Relaxed structures from a DFT study of the Frank partial of interstitial type in ZnS (F-43m)

They can include metastable forms and reference structures, such as a clean host or a free molecule. Learned potentials proposed many of the starting structures, and made any amorphous part.

A clean dipole's atoms and cell (156 S and 156 Zn atoms), relaxed in r2SCAN:
312
Lattice="19.8243 -20.155 0.1197 20.0036 20.155 -0.0954 0 0 7.6228" pbc="T T T"
Zn 5.169 -4.185 0.03
Zn 31.874 -3.957 0.045
Zn 9.739 4.11 -0.014
S 23.124 5.829 0.027
S 16.393 5.91 0.035
S 9.708 6.488 0.01
Zn 18.638 6.598 0.029
Zn 25.319 6.692 0.011
Zn 11.97 7.032 0.033
Zn 31.709 7.727 -0.019
S 18.656 8.933 -0.004
S 25.355 9.061 -0.013
S 11.937 9.384 0.023
Zn 20.88 9.671 -0.012
Zn 14.211 9.905 0.003
Zn 27.446 10.186 -0.014
S 20.876 11.999 -0.046
S 14.2 12.23 -0.031
Zn 16.452 12.83 -0.047
Zn 23.07 12.795 -0.043
S 11.809 -10.077 0.097
S 25.075 -9.977 0.097
S 18.404 -9.647 0.093
Zn 27.355 -9.479 0.123
Zn 13.929 -9.019 0.099
Zn 20.636 -8.928 0.092
S 7.54 -7.627 0.075
S 27.318 -7.118 0.125
S 13.986 -6.657 0.125
S 20.674 -6.595 0.109
Zn 29.584 -6.603 0.142
Zn 9.625 -6.452 0.13
Zn 22.929 -5.932 0.112
Zn 16.19 -5.808 0.118
S 22.984 -3.579 0.119
S 16.243 -3.458 0.136
Zn 25.245 -2.906 0.132
Zn 18.487 -2.706 0.121
S 25.293 -0.51 0.149
S 18.58 -0.361 0.116
Zn 20.821 0.366 0.12
Zn 14.131 0.486 0.145
S 20.866 2.713 0.073
S 27.586 2.748 0.06
S 14.109 2.868 0.056
Zn 23.101 3.476 0.072
Zn 16.358 3.563 0.063
S 29.563 -4.234 0.163
Zn 11.766 -2.754 0.173
S 11.935 -0.307 0.169
Zn 27.514 0.269 0.192
S 9.718 -4.093 0.253
S 5.87 1.155 1.545
Zn 30.993 1.629 1.589
S 8.153 -1.399 1.735
Zn 3.754 1.964 1.738
S 21.792 18.187 1.733
Zn 19.646 19.011 1.742
Zn 5.888 -1.1 1.79
Zn 33.203 -1.089 1.807
Zn 37.298 2 1.826
Zn 6.309 4.672 1.783
S 19.726 15.082 1.812
Zn 21.909 15.87 1.818
S 19.439 -18.982 1.914
S 23.828 -15.912 1.94
S 32.957 -4.792 1.94
S 6.385 -4.723 1.95
Zn 35.21 -4.221 1.93
S 35.321 -1.92 1.863
S 33.272 1.197 1.855
S 10.771 3.124 1.906
S 30.786 3.871 1.894
Zn 32.91 4.858 1.872
S 19.765 5.829 1.938
S 26.46 5.945 1.915
S 13.035 6.124 1.941
Zn 21.992 6.589 1.931
Zn 15.294 6.734 1.938
Zn 28.5 7.191 1.861
Zn 8.636 7.407 1.911
S 22.015 8.93 1.897
S 15.298 9.072 1.911
S 28.596 9.546 1.882
Zn 17.546 9.716 1.9
Zn 24.211 9.773 1.891
Zn 10.863 10.284 1.927
S 17.544 12.04 1.862
S 24.232 12.115 1.866
Zn 19.762 12.762 1.856
Zn 13.119 13.053 1.874
Zn 26.368 13.109 1.884
S 17.276 -15.837 1.956
Zn 19.461 -15.058 1.953
S 26.157 -13.157 1.971
S 12.891 -12.988 1.983
S 19.483 -12.742 1.975
Zn 15.043 -12.05 1.981
Zn 21.709 -12.045 1.972
S 28.419 -10.387 2.032
S 15.076 -9.716 2.003
S 21.73 -9.724 1.997
Zn 10.666 -9.438 2.001
Zn 23.993 -9.133 2.004
Zn 17.28 -8.898 2.001
S 30.646 -7.517 2.047
S 10.769 -7.085 2.034
S 23.996 -6.791 2.019
S 17.322 -6.56 2.021
Zn 26.26 -6.216 2.032
Zn 12.85 -5.921 2.033
Zn 19.558 -5.818 2.016
S 26.26 -3.851 2.04
S 19.619 -3.477 2.026
Zn 21.874 -2.774 2.027
Zn 15.114 -2.679 2.044
S 21.952 -0.422 2.025
S 15.234 -0.321 2.047
Zn 17.462 0.424 2.02
Zn 10.918 0.711 2.005
S 24.235 2.689 1.98
S 17.485 2.771 1.973
Zn 19.732 3.487 1.974
Zn 26.44 3.543 1.958
Zn 13.029 3.76 1.952
S 12.894 -3.53 2.073
Zn 28.533 -3.317 2.094
Zn 24.192 0.323 2.053
Zn 8.48 -3.628 2.216
S 28.393 -0.918 2.166
S 8.864 0.156 2.899
Zn 30.296 -0.142 3.26
Zn 7.076 1.599 3.425
S 2.748 1.16 3.642
S 4.933 -1.905 3.698
S 31.991 -1.695 3.688
Zn 2.776 -1.142 3.732
S 7.412 3.856 3.686
S 16.449 15.142 3.722
S 23.017 15.111 3.73
Zn 18.653 15.874 3.716
S 18.649 18.193 3.655
Zn 20.442 -18.161 3.816
Zn 22.748 -15.135 3.847
Zn 5.167 -4.183 3.841
Zn 31.869 -3.977 3.834
Zn 36.332 -1.132 3.776
S 36.362 1.173 3.76
Zn 34.224 1.946 3.787
Zn 9.739 4.11 3.797
S 34.055 4.24 3.782
Zn 29.512 4.269 3.796
S 23.126 5.828 3.837
S 16.392 5.91 3.847
S 9.709 6.488 3.821
Zn 18.638 6.598 3.841
S 29.621 6.62 3.79
Zn 25.323 6.692 3.82
Zn 11.971 7.032 3.843
Zn 31.715 7.747 3.792
S 18.656 8.933 3.807
S 25.357 9.06 3.797
S 11.937 9.385 3.832
Zn 20.879 9.672 3.8
Zn 14.211 9.906 3.815
Zn 27.455 10.173 3.792
S 20.875 12 3.765
S 14.199 12.232 3.784
Zn 16.452 12.83 3.767
Zn 23.069 12.795 3.768
S 20.535 -15.847 3.856
Zn 16.205 -15.065 3.869
S 16.184 -12.753 3.886
S 22.799 -12.829 3.876
Zn 25.078 -12.312 3.879
Zn 18.385 -11.971 3.884
S 11.807 -10.064 3.909
S 25.074 -9.978 3.91
S 18.404 -9.646 3.905
Zn 27.354 -9.481 3.938
Zn 13.93 -9.014 3.911
Zn 20.636 -8.927 3.905
S 7.543 -7.636 3.884
S 27.316 -7.121 3.941
S 13.987 -6.654 3.937
S 20.674 -6.594 3.922
Zn 9.626 -6.455 3.941
Zn 22.93 -5.93 3.927
Zn 16.191 -5.807 3.929
S 22.986 -3.577 3.935
S 16.244 -3.457 3.947
Zn 25.248 -2.9 3.949
Zn 18.487 -2.705 3.931
S 18.581 -0.36 3.925
Zn 20.823 0.366 3.925
S 20.867 2.713 3.883
S 27.592 2.765 3.87
S 14.109 2.868 3.868
Zn 23.102 3.475 3.882
Zn 16.358 3.563 3.875
Zn 29.582 -6.611 3.964
S 29.56 -4.243 3.992
Zn 11.767 -2.755 3.984
S 25.286 -0.503 3.984
S 11.936 -0.308 3.981
Zn 14.132 0.486 3.957
S 9.719 -4.096 4.065
Zn 27.505 0.287 4.054
Zn 31.029 1.667 4.632
S 5.865 1.155 5.355
S 8.149 -1.4 5.545
Zn 3.747 1.963 5.546
S 21.802 18.185 5.546
Zn 5.884 -1.099 5.6
Zn 33.131 -1.104 5.606
S 33.1 1.176 5.636
Zn 6.307 4.671 5.594
S 19.73 15.08 5.626
Zn 21.912 15.868 5.63
Zn 19.658 19.01 5.557
S 19.467 -18.985 5.734
Zn 35.197 -4.213 5.74
S 35.273 -1.908 5.667
Zn 37.342 2.011 5.66
S 10.771 3.123 5.718
S 30.767 3.734 5.655
Zn 32.853 4.834 5.668
S 19.765 5.828 5.749
S 26.457 5.947 5.73
Zn 21.993 6.588 5.74
Zn 15.294 6.733 5.75
Zn 28.489 7.207 5.709
Zn 8.636 7.403 5.723
S 22.015 8.93 5.707
S 15.298 9.071 5.722
S 28.592 9.556 5.706
Zn 17.546 9.715 5.711
Zn 24.212 9.773 5.701
Zn 10.865 10.278 5.739
S 17.545 12.038 5.674
S 24.232 12.115 5.676
Zn 19.762 12.761 5.669
Zn 13.118 13.062 5.687
Zn 26.369 13.108 5.691
S 23.825 -15.913 5.751
S 17.292 -15.83 5.772
Zn 19.475 -15.051 5.766
S 26.156 -13.159 5.782
S 12.877 -13.006 5.789
S 19.491 -12.735 5.787
Zn 15.032 -12.063 5.792
Zn 21.717 -12.035 5.784
S 28.42 -10.39 5.844
S 15.071 -9.725 5.814
S 21.741 -9.712 5.808
Zn 10.666 -9.436 5.819
Zn 24.006 -9.112 5.816
Zn 17.274 -8.903 5.812
S 10.769 -7.083 5.848
S 24.023 -6.765 5.831
S 17.319 -6.564 5.833
Zn 26.29 -6.166 5.844
Zn 12.85 -5.92 5.846
Zn 19.553 -5.82 5.828
S 32.942 -4.78 5.754
S 6.385 -4.724 5.759
S 19.614 -3.48 5.837
Zn 21.867 -2.776 5.838
S 21.936 -0.424 5.839
Zn 17.465 0.424 5.831
Zn 10.917 0.711 5.815
S 24.232 2.691 5.793
S 17.486 2.771 5.784
Zn 19.733 3.487 5.785
Zn 26.439 3.544 5.772
Zn 13.029 3.76 5.764
S 13.034 6.125 5.752
S 30.649 -7.524 5.861
S 26.327 -3.783 5.852
S 12.895 -3.529 5.885
Zn 28.599 -3.169 5.903
Zn 15.116 -2.678 5.855
S 15.236 -0.32 5.859
Zn 24.167 0.325 5.869
Zn 8.479 -3.628 6.026
S 28.669 -0.72 5.964
S 8.861 0.156 6.707
Zn 7.073 1.599 7.235
S 4.936 -1.907 7.512
S 32.015 -1.675 7.541
Zn 2.78 -1.143 7.547
S 2.756 1.159 7.459
S 36.309 1.184 7.537
Zn 34.149 1.966 7.524
S 7.412 3.856 7.497
S 16.447 15.142 7.525
S 23.019 15.111 7.543
Zn 18.649 15.878 7.524
S 18.637 18.199 7.458
Zn 20.453 -18.159 7.639
Zn 36.318 -1.124 7.566
Zn 30.347 -0.005 7.613
Zn 29.549 4.137 7.59
S 34.037 4.255 7.57
S 29.642 6.545 7.585
S 20.539 -15.846 7.671
Zn 16.195 -15.066 7.673
Zn 22.751 -15.133 7.659
S 16.182 -12.753 7.696
S 22.8 -12.828 7.687
Zn 25.079 -12.311 7.69
Zn 18.383 -11.972 7.693

A clean dipole's atoms and cell (156 S and 156 Zn atoms), relaxed in r2SCAN:
312
Lattice="19.8266 -20.1558 0.1703 20.0015 20.1558 0.1551 0 0 7.6228" pbc="T T T"
S 8.097 -7.634 0.112
Zn 5.725 -4.191 0.073
Zn 14.766 9.9 0.119
S 14.754 12.225 0.122
Zn 16.752 -15.073 0.168
S 16.739 -12.76 0.165
Zn 12.263 -12.435 0.156
Zn 18.94 -11.978 0.163
S 12.366 -10.084 0.162
S 18.96 -9.653 0.173
Zn 14.486 -9.026 0.172
S 14.543 -6.663 0.19
S 21.23 -6.601 0.182
Zn 10.182 -6.458 0.184
Zn 16.747 -5.814 0.186
S 16.799 -3.465 0.196
Zn 12.323 -2.761 0.231
Zn 19.042 -2.712 0.179
S 19.135 -0.367 0.167
S 12.492 -0.314 0.226
Zn 14.687 0.481 0.203
Zn 25.874 6.687 0.222
S 19.211 8.927 0.155
S 25.909 9.056 0.227
Zn 21.435 9.666 0.185
S 21.431 11.994 0.185
Zn 17.006 12.825 0.155
Zn 23.625 12.789 0.217
S 17.001 15.137 0.166
S 23.573 15.106 0.2
Zn 19.203 15.872 0.177
S 19.193 18.194 0.157
S 10.274 -4.1 0.307
Zn 32.43 -3.963 0.295
Zn 30.907 -0.008 0.302
S 36.865 1.178 0.345
Zn 30.105 4.131 0.301
S 34.592 4.248 0.334
S 30.197 6.539 0.302
Zn 28.001 10.18 0.271
S 32.573 -1.68 0.382
Zn 36.876 -1.129 0.354
Zn 34.705 1.959 0.377
S 6.421 1.15 1.599
S 8.706 -1.406 1.79
Zn 6.441 -1.105 1.842
Zn 4.303 1.957 1.795
Zn 6.862 4.665 1.833
S 2.355 -1.976 1.881
S 29.221 -0.725 1.942
S 4.556 4.236 1.872
S 20.026 -18.991 2.032
S 6.941 -4.73 1.994
Zn 29.155 -3.174 2.037
Zn 24.722 0.32 2.025
S 18.041 2.765 2.045
S 11.326 3.118 1.961
Zn 13.584 3.755 2.013
S 13.589 6.119 2.004
Zn 15.848 6.728 2.031
Zn 9.19 7.398 1.962
S 15.852 9.066 2.027
Zn 11.419 10.273 1.976
Zn 13.672 13.057 2.023
Zn 17.896 -18.151 2.063
S 17.85 -15.837 2.067
Zn 20.032 -15.057 2.058
S 26.713 -13.165 2.066
S 13.434 -13.014 2.065
S 20.048 -12.742 2.066
Zn 15.589 -12.07 2.07
Zn 22.274 -12.041 2.064
S 28.976 -10.396 2.127
S 15.628 -9.732 2.078
S 22.298 -9.718 2.079
Zn 11.223 -9.442 2.064
Zn 24.563 -9.118 2.089
Zn 17.831 -8.909 2.079
S 31.205 -7.53 2.121
S 11.326 -7.09 2.09
S 24.58 -6.771 2.091
S 17.875 -6.57 2.09
Zn 26.846 -6.172 2.105
Zn 13.407 -5.927 2.097
Zn 20.11 -5.826 2.087
S 26.883 -3.788 2.078
S 13.451 -3.535 2.132
S 20.17 -3.486 2.085
Zn 22.422 -2.781 2.077
Zn 15.671 -2.684 2.104
S 22.491 -0.429 2.054
S 15.791 -0.327 2.105
Zn 18.02 0.418 2.075
Zn 11.474 0.705 2.06
S 24.787 2.686 2.069
Zn 20.288 3.481 2.057
Zn 26.995 3.538 2.102
S 20.32 5.823 2.061
S 27.012 5.941 2.129
Zn 22.548 6.583 2.088
S 22.57 8.925 2.094
Zn 18.101 9.71 2.058
Zn 24.766 9.768 2.131
S 18.099 12.033 2.062
S 24.787 12.11 2.127
Zn 20.317 12.756 2.088
S 20.284 15.075 2.082
Zn 15.927 15.937 2.066
Zn 22.466 15.863 2.1
Zn 20.213 19.005 2.054
S 33.498 -4.786 2.212
S 31.322 3.724 2.236
Zn 33.407 4.826 2.236
Zn 29.044 7.201 2.176
S 29.147 9.55 2.176
Zn 26.924 13.102 2.172
Zn 9.036 -3.635 2.269
S 35.831 -1.913 2.255
Zn 33.689 -1.11 2.317
S 33.655 1.17 2.266
S 9.418 0.151 2.951
Zn 31.582 1.659 3.269
Zn 7.63 1.594 3.477
S 3.305 1.154 3.705
S 7.967 3.851 3.737
S 5.49 -1.911 3.752
Zn 3.333 -1.148 3.788
Zn 28.06 0.282 3.844
Zn 21.001 -18.168 3.945
Zn 23.306 -15.141 3.95
S 8.1 -7.643 3.925
Zn 5.723 -4.189 3.884
S 25.841 -0.508 3.913
S 14.664 2.862 3.928
Zn 16.913 3.557 3.947
Zn 10.294 4.104 3.851
S 16.947 5.904 3.94
S 10.263 6.483 3.874
Zn 12.526 7.027 3.905
S 12.491 9.38 3.889
Zn 14.765 9.901 3.929
S 14.753 12.227 3.931
S 21.093 -15.854 3.965
Zn 16.763 -15.071 3.972
S 16.741 -12.759 3.974
S 23.356 -12.836 3.969
Zn 12.269 -12.415 3.968
Zn 25.635 -12.318 3.972
Zn 18.942 -11.977 3.972
S 12.364 -10.071 3.973
S 25.63 -9.984 3.995
S 18.961 -9.652 3.984
Zn 27.91 -9.487 4.027
Zn 14.487 -9.021 3.983
Zn 21.193 -8.933 3.985
S 27.872 -7.126 4.014
S 14.543 -6.66 4.001
S 21.231 -6.6 3.991
Zn 30.139 -6.616 4.012
Zn 10.183 -6.462 3.996
Zn 23.487 -5.936 3.994
Zn 16.747 -5.813 3.997
S 30.117 -4.249 3.956
S 23.542 -3.583 3.981
S 16.8 -3.464 4.008
Zn 25.804 -2.905 3.977
Zn 12.323 -2.762 4.043
Zn 19.043 -2.711 3.992
S 19.137 -0.366 3.98
S 12.491 -0.314 4.037
Zn 21.378 0.36 3.966
Zn 14.686 0.48 4.014
S 21.422 2.707 3.964
S 28.147 2.76 4.007
Zn 23.657 3.47 3.977
S 23.681 5.823 3.995
Zn 19.192 6.593 3.964
Zn 25.878 6.687 4.035
S 19.21 8.927 3.967
S 25.912 9.055 4.039
Zn 21.434 9.666 3.996
S 21.429 11.995 3.997
Zn 17.006 12.825 3.964
Zn 23.623 12.79 4.028
S 17.003 15.137 3.969
S 23.571 15.106 4.013
Zn 19.207 15.868 3.985
S 19.204 18.189 3.96
S 10.275 -4.103 4.118
Zn 32.425 -3.983 4.128
Zn 36.889 -1.138 4.145
S 36.917 1.168 4.12
Zn 34.779 1.941 4.113
S 34.611 4.235 4.121
Zn 30.067 4.262 4.094
S 30.177 6.613 4.097
Zn 28.01 10.167 4.087
S 32.549 -1.701 4.235
Zn 30.851 -0.147 4.65
S 6.425 1.149 5.409
S 8.71 -1.406 5.599
Zn 4.31 1.959 5.603
Zn 6.864 4.667 5.645
S 2.346 -1.974 5.694
Zn 6.445 -1.106 5.652
S 28.946 -0.922 5.739
S 4.559 4.238 5.683
S 6.942 -4.729 5.803
Zn 29.089 -3.321 5.848
Zn 24.747 0.317 5.841
S 11.326 3.118 5.773
Zn 13.584 3.754 5.824
S 13.59 6.119 5.815
Zn 15.849 6.729 5.842
Zn 9.191 7.401 5.773
S 15.852 9.067 5.838
Zn 11.418 10.279 5.788
Zn 13.673 13.048 5.836
S 19.997 -18.989 5.852
S 17.834 -15.844 5.884
Zn 20.019 -15.064 5.871
S 26.714 -13.163 5.878
S 13.449 -12.995 5.872
S 20.04 -12.749 5.878
Zn 15.601 -12.057 5.88
Zn 22.266 -12.051 5.875
S 28.976 -10.393 5.939
S 15.633 -9.723 5.888
S 22.287 -9.73 5.891
Zn 11.223 -9.445 5.882
Zn 24.55 -9.138 5.9
Zn 17.836 -8.904 5.89
S 31.202 -7.523 5.934
S 11.326 -7.092 5.903
S 24.553 -6.797 5.903
S 17.879 -6.566 5.902
Zn 26.816 -6.221 5.917
Zn 13.407 -5.928 5.909
Zn 20.114 -5.824 5.898
S 26.817 -3.856 5.89
S 13.45 -3.536 5.944
S 20.175 -3.483 5.897
Zn 22.43 -2.779 5.888
Zn 15.67 -2.685 5.916
S 22.507 -0.427 5.867
S 15.79 -0.327 5.916
Zn 18.017 0.418 5.886
Zn 11.473 0.705 5.872
S 24.79 2.684 5.883
S 18.04 2.766 5.856
Zn 20.287 3.482 5.868
Zn 26.996 3.537 5.917
S 20.32 5.823 5.872
S 27.015 5.939 5.943
Zn 22.547 6.583 5.898
S 22.57 8.925 5.905
Zn 18.1 9.711 5.87
Zn 24.765 9.768 5.941
S 18.098 12.035 5.874
S 24.787 12.11 5.937
Zn 20.316 12.757 5.901
S 20.28 15.077 5.896
Zn 15.94 15.929 5.876
Zn 22.463 15.865 5.913
Zn 20.201 19.006 5.87
S 33.513 -4.798 6.027
S 33.829 1.191 6.046
S 31.342 3.864 5.997
Zn 33.466 4.852 6.031
Zn 29.055 7.184 6.025
S 29.151 9.539 6
Zn 26.923 13.104 5.979
Zn 9.036 -3.635 6.079
S 35.879 -1.925 6.059
Zn 33.76 -1.095 6.115
Zn 37.854 1.994 6.052
Zn 31.551 1.623 6.321
S 9.418 0.149 6.766
Zn 7.63 1.592 7.29
S 3.312 1.153 7.51
S 7.967 3.85 7.549
S 5.493 -1.912 7.562
Zn 3.337 -1.148 7.596
Zn 21.011 -18.166 7.744
S 25.848 -0.516 7.748
Zn 28.07 0.262 7.705
S 14.664 2.863 7.74
Zn 10.294 4.104 7.663
S 10.263 6.482 7.685
Zn 12.525 7.026 7.715
S 12.492 9.379 7.699
S 21.096 -15.853 7.773
Zn 23.309 -15.14 7.76
S 23.357 -12.835 7.78
Zn 25.636 -12.317 7.785
S 25.632 -9.983 7.807
Zn 27.912 -9.485 7.842
Zn 21.192 -8.934 7.798
S 27.874 -7.124 7.829
Zn 30.14 -6.609 7.834
Zn 23.486 -5.937 7.808
S 30.119 -4.24 7.785
S 23.54 -3.585 7.798
Zn 25.801 -2.911 7.794
Zn 21.376 0.36 7.771
S 21.421 2.707 7.774
S 28.141 2.742 7.818
Zn 23.656 3.471 7.787
Zn 16.913 3.557 7.758
S 23.679 5.824 7.805
S 16.948 5.905 7.751
Zn 19.193 6.593 7.775
